Relaxed point defects in AlFe6Ga2 (P-3m1)

Each is one defect in a periodic cell, named by the atoms that it adds and removes. Nearby atoms may have rearranged, and its site needn't be the most stable one. Unless it was free, the lattice is the bulk crystal's, which may come from another functional.

One Fe vacancy (Al9Fe53Ga18, net moment 132.7 μB), relaxed in r2SCAN:
80
Lattice="6.2256 -3.5943 -7.4894 0 7.1887 -7.4894 6.2256 3.5943 7.4894" pbc="T T T"
Fe 6.226 3.573 -12.376
Fe 6.226 1.202 -10.695
Fe 4.157 4.796 -10.701
Fe 8.294 4.796 -10.701
Fe 6.226 3.6 -10.04
Ga 4.142 2.417 -9.317
Ga 8.309 2.417 -9.317
Ga 2.089 5.973 -9.317
Ga 6.226 5.991 -9.251
Ga 10.362 5.973 -9.317
Ga 6.226 -1.198 -9.166
Fe 6.226 1.312 -8.282
Fe 4.131 4.781 -8.19
Fe 8.32 4.781 -8.19
Al 6.226 3.631 -7.472
Al 4.182 7.17 -7.472
Al 8.269 7.17 -7.472
Al 6.226 -3.3 -7.405
Al 4.405 -0.147 -7.405
Al 8.046 -0.147 -7.405
Fe 4.16 2.33 -6.825
Fe 8.291 2.33 -6.825
Fe 2.023 6.032 -6.825
Fe 10.428 6.032 -6.825
Fe 6.226 5.991 -6.736
Ga 6.226 1.154 -5.713
Ga 4.132 4.782 -5.693
Ga 8.319 4.782 -5.693
Fe 4.132 0.01 -4.887
Fe 8.319 0.01 -4.887
Fe 2.071 3.592 -4.873
Fe 6.226 3.593 -4.919
Fe 10.381 3.592 -4.873
Fe 4.149 7.189 -4.919
Fe 8.302 7.189 -4.919
Fe 6.226 -1.198 -4.291
Fe 4.152 2.404 -4.303
Fe 8.299 2.404 -4.303
Fe 2.083 5.989 -4.303
Fe 6.226 5.991 -4.259
Fe 10.369 5.989 -4.303
Fe 2.078 1.196 -3.205
Fe 6.226 1.19 -3.211
Fe 10.373 1.196 -3.205
Fe 4.143 4.788 -3.186
Fe 8.308 4.788 -3.186
Fe 6.226 8.396 -3.186
Fe 4.156 -0.003 -2.551
Fe 8.295 -0.003 -2.551
Fe 6.226 3.607 -2.567
Fe 4.161 7.183 -2.567
Fe 8.29 7.183 -2.567
Fe 2.059 3.585 -2.492
Fe 10.392 3.585 -2.492
Ga 4.173 2.393 -1.828
Ga 8.279 2.393 -1.828
Ga 6.226 5.991 -1.748
Fe 2.174 1.141 -0.793
Fe 10.277 1.141 -0.793
Fe 6.226 1.22 -0.7
Fe 4.074 4.748 -0.669
Fe 8.377 4.748 -0.669
Fe 6.226 8.475 -0.669
Al 6.226 3.611 0.024
Al 4.165 7.18 0.024
Al 8.286 7.18 0.024
Fe 4.088 2.421 0.664
Fe 8.363 2.421 0.664
Fe 6.226 5.991 0.757
Ga 2.037 1.22 1.776
Ga 6.226 1.22 1.796
Ga 10.414 1.22 1.776
Ga 4.157 4.796 1.815
Ga 8.294 4.796 1.815
Ga 6.226 8.379 1.815
Fe 6.226 3.6 2.617
Fe 4.156 2.391 3.186
Fe 8.295 2.391 3.186
Fe 6.226 5.991 3.249
Fe 6.226 3.613 4.997

One Ga vacancy (Al9Fe54Ga17, net moment 135.5 μB), relaxed in r2SCAN:
80
Lattice="6.2256 -3.5943 -7.4894 0 7.1887 -7.4894 6.2256 3.5943 7.4894" pbc="T T T"
Fe 6.225 3.616 -12.348
Fe 6.225 1.215 -10.677
Fe 4.123 4.777 -10.702
Fe 8.327 4.777 -10.702
Fe 6.225 3.658 -9.952
Ga 4.134 2.378 -9.327
Ga 8.317 2.378 -9.327
Ga 2.051 5.985 -9.327
Ga 10.4 5.985 -9.327
Ga 6.225 -1.198 -9.195
Fe 6.225 5.991 -9.094
Fe 4.076 4.75 -8.318
Fe 8.375 4.75 -8.318
Fe 6.225 1.32 -8.166
Al 6.225 -3.557 -7.453
Al 4.183 -0.019 -7.453
Al 8.268 -0.019 -7.453
Al 6.225 3.997 -7.384
Al 4.499 6.987 -7.384
Al 7.951 6.987 -7.384
Fe 4.222 2.443 -6.838
Fe 8.229 2.443 -6.838
Fe 2.152 6.029 -6.838
Fe 10.299 6.029 -6.838
Fe 6.225 -1.198 -6.663
Ga 6.225 1.194 -5.679
Ga 4.174 4.806 -5.711
Ga 8.277 4.806 -5.711
Fe 4.169 -0.011 -4.858
Fe 8.282 -0.011 -4.858
Fe 2.066 3.589 -4.924
Fe 6.225 3.577 -4.888
Fe 10.385 3.589 -4.924
Fe 4.135 7.198 -4.888
Fe 8.316 7.198 -4.888
Fe 4.141 2.394 -4.308
Fe 8.31 2.394 -4.308
Fe 2.069 5.984 -4.308
Fe 6.225 5.991 -4.297
Fe 10.382 5.984 -4.308
Fe 6.225 -1.198 -4.145
Fe 2.09 1.19 -3.188
Fe 6.225 1.229 -3.213
Fe 10.361 1.19 -3.188
Fe 4.152 4.794 -3.212
Fe 8.299 4.794 -3.212
Fe 6.225 8.384 -3.212
Fe 2.055 3.583 -2.566
Fe 6.225 3.619 -2.561
Fe 10.396 3.583 -2.566
Fe 4.172 7.176 -2.561
Fe 8.279 7.176 -2.561
Fe 4.205 -0.032 -2.463
Fe 8.246 -0.032 -2.463
Ga 4.143 2.42 -1.838
Ga 8.308 2.42 -1.838
Ga 6.225 5.991 -1.759
Fe 6.225 1.284 -0.829
Fe 2.18 1.137 -0.677
Fe 10.271 1.137 -0.677
Fe 4.129 4.78 -0.696
Fe 8.322 4.78 -0.696
Fe 6.225 8.412 -0.696
Al 6.225 3.612 0.01
Al 4.165 7.18 0.01
Al 8.285 7.18 0.01
Fe 4.155 2.311 0.651
Fe 8.295 2.311 0.651
Fe 6.225 5.991 0.758
Ga 2.072 1.2 1.811
Ga 6.225 1.171 1.778
Ga 10.379 1.2 1.811
Ga 4.116 4.773 1.796
Ga 8.335 4.773 1.796
Ga 6.225 8.426 1.796
Fe 6.225 3.605 2.566
Fe 4.153 2.405 3.181
Fe 8.298 2.405 3.181
Fe 6.225 5.991 3.247
Fe 6.225 3.617 4.923

One Al vacancy (Al8Fe54Ga18, net moment 135.3 μB), relaxed in r2SCAN:
80
Lattice="6.2256 -3.5943 -7.4894 0 7.1887 -7.4894 6.2256 3.5943 7.4894" pbc="T T T"
Fe 6.226 3.547 -12.412
Fe 6.226 1.192 -10.705
Fe 4.162 4.784 -10.721
Fe 8.29 4.784 -10.721
Fe 6.226 3.588 -10.044
Ga 4.137 2.413 -9.318
Ga 8.315 2.413 -9.318
Ga 2.066 5.99 -9.281
Ga 6.226 5.971 -9.261
Ga 10.386 5.99 -9.281
Ga 6.226 -1.232 -9.116
Fe 6.226 1.319 -8.292
Fe 4.13 4.774 -8.197
Fe 8.321 4.774 -8.197
Fe 6.226 -3.486 -7.474
Al 6.226 3.639 -7.477
Al 4.145 7.167 -7.479
Al 8.306 7.167 -7.479
Al 4.403 -0.137 -7.401
Al 8.048 -0.137 -7.401
Fe 4.166 2.332 -6.827
Fe 8.285 2.332 -6.827
Fe 2.03 6.006 -6.771
Fe 6.226 6.009 -6.751
Fe 10.421 6.006 -6.771
Ga 6.226 1.151 -5.713
Ga 4.131 4.779 -5.692
Ga 8.32 4.779 -5.692
Fe 4.132 -0.002 -4.89
Fe 8.319 -0.002 -4.89
Fe 2.068 3.582 -4.863
Fe 6.226 3.593 -4.922
Fe 10.384 3.582 -4.863
Fe 4.135 7.194 -4.922
Fe 8.317 7.194 -4.922
Fe 6.226 -1.215 -4.304
Fe 4.157 2.395 -4.299
Fe 8.294 2.395 -4.299
Fe 2.079 5.975 -4.297
Fe 6.226 5.99 -4.263
Fe 10.372 5.975 -4.297
Fe 2.084 1.191 -3.206
Fe 6.226 1.173 -3.209
Fe 10.368 1.191 -3.206
Fe 4.143 4.782 -3.186
Fe 8.308 4.782 -3.186
Fe 6.226 8.391 -3.193
Fe 4.157 -0.029 -2.56
Fe 8.294 -0.029 -2.56
Fe 6.226 3.595 -2.568
Fe 4.158 7.19 -2.568
Fe 8.293 7.19 -2.568
Fe 2.053 3.578 -2.482
Fe 10.399 3.578 -2.482
Ga 4.165 2.369 -1.821
Ga 8.286 2.369 -1.821
Ga 6.226 5.99 -1.749
Fe 2.125 1.157 -0.805
Fe 10.326 1.157 -0.805
Fe 6.226 1.187 -0.683
Fe 4.075 4.733 -0.672
Fe 8.376 4.733 -0.672
Fe 6.226 8.461 -0.707
Al 6.226 3.589 0.007
Al 4.171 7.168 0.031
Al 8.28 7.168 0.031
Fe 4.089 2.415 0.677
Fe 8.363 2.415 0.677
Fe 6.226 5.96 0.764
Ga 1.981 1.205 1.729
Ga 10.471 1.205 1.729
Ga 6.226 1.216 1.806
Ga 4.15 4.794 1.815
Ga 8.302 4.794 1.815
Ga 6.226 8.368 1.787
Fe 6.226 3.598 2.58
Fe 4.157 2.391 3.198
Fe 8.294 2.391 3.198
Fe 6.226 5.976 3.263
Fe 6.226 3.619 4.973
